Relaxed structures: I41md NbP(001) on F-43m GaAs(110)

6 cells of NbP(001) on 3 of GaAs(110), with [010] along [1-1-2]; the film is strained by +3.8% and −2.2% in the plane and −0.6% along its normal. The learned potential PET-MAD placed the film on the substrate, for up to three pairs of terminations. DFT then relaxed up to 6 Å on each side of the interface, with the rest of the substrate held and the rest of the film rigid, and the same atoms of each slab alone.

The strained slab of I41md NbP(001) alone (30 Nb and 30 P atoms), relaxed in r2SCAN+rVV10:
60
Lattice="3.9949 5.6497 0 -7.9899 5.6497 0 0 0 25.6" pbc="T T F"
Nb -0.215 3.322 6.707
Nb -2.869 5.198 6.712
Nb 1.783 6.147 6.707
Nb -5.54 7.088 6.72
Nb -0.871 8.023 6.712
Nb -3.543 9.912 6.72
P 0.117 0.969 7.473
P -2.54 2.847 7.481
P 2.115 3.793 7.473
P -5.202 4.73 7.467
P -0.542 5.672 7.481
P -3.205 7.555 7.467
Nb 1.119 2.379 9.378
Nb -1.543 4.261 9.381
Nb 3.117 5.204 9.378
Nb -4.206 6.144 9.375
Nb 0.455 7.086 9.381
Nb -2.208 8.969 9.375
P -1.21 1.907 10.323
P -3.874 3.791 10.322
P 0.788 4.732 10.323
P -6.536 5.673 10.321
P -1.877 6.616 10.322
P -4.539 8.498 10.321
Nb 0.122 0.966 12.239
Nb -2.542 2.849 12.239
Nb 2.119 3.791 12.239
Nb -5.205 4.732 12.239
Nb -0.544 5.674 12.239
Nb -3.208 7.557 12.239
P -0.21 3.32 13.163
P -2.873 5.203 13.163
P 1.787 6.144 13.163
P -5.537 7.086 13.163
P -0.876 8.028 13.163
P -3.539 9.911 13.163
Nb -1.206 1.907 15.029
Nb -3.869 3.79 15.029
Nb 0.792 4.732 15.029
Nb -6.532 5.674 15.029
Nb -1.872 6.615 15.029
Nb -4.535 8.498 15.029
P 1.124 2.378 15.995
P -1.539 4.262 15.995
P 3.122 5.203 15.995
P -4.202 6.145 15.995
P 0.458 7.087 15.995
P -2.205 8.97 15.995
Nb -0.206 3.318 17.947
Nb -2.869 5.201 17.947
Nb 1.792 6.143 17.947
Nb -5.532 7.084 17.947
Nb -0.871 8.026 17.947
Nb -3.535 9.909 17.947
P 0.125 0.964 18.805
P -2.538 2.847 18.805
P 2.123 3.788 18.805
P -5.202 4.73 18.805
P -0.541 5.672 18.805
P -3.204 7.555 18.805
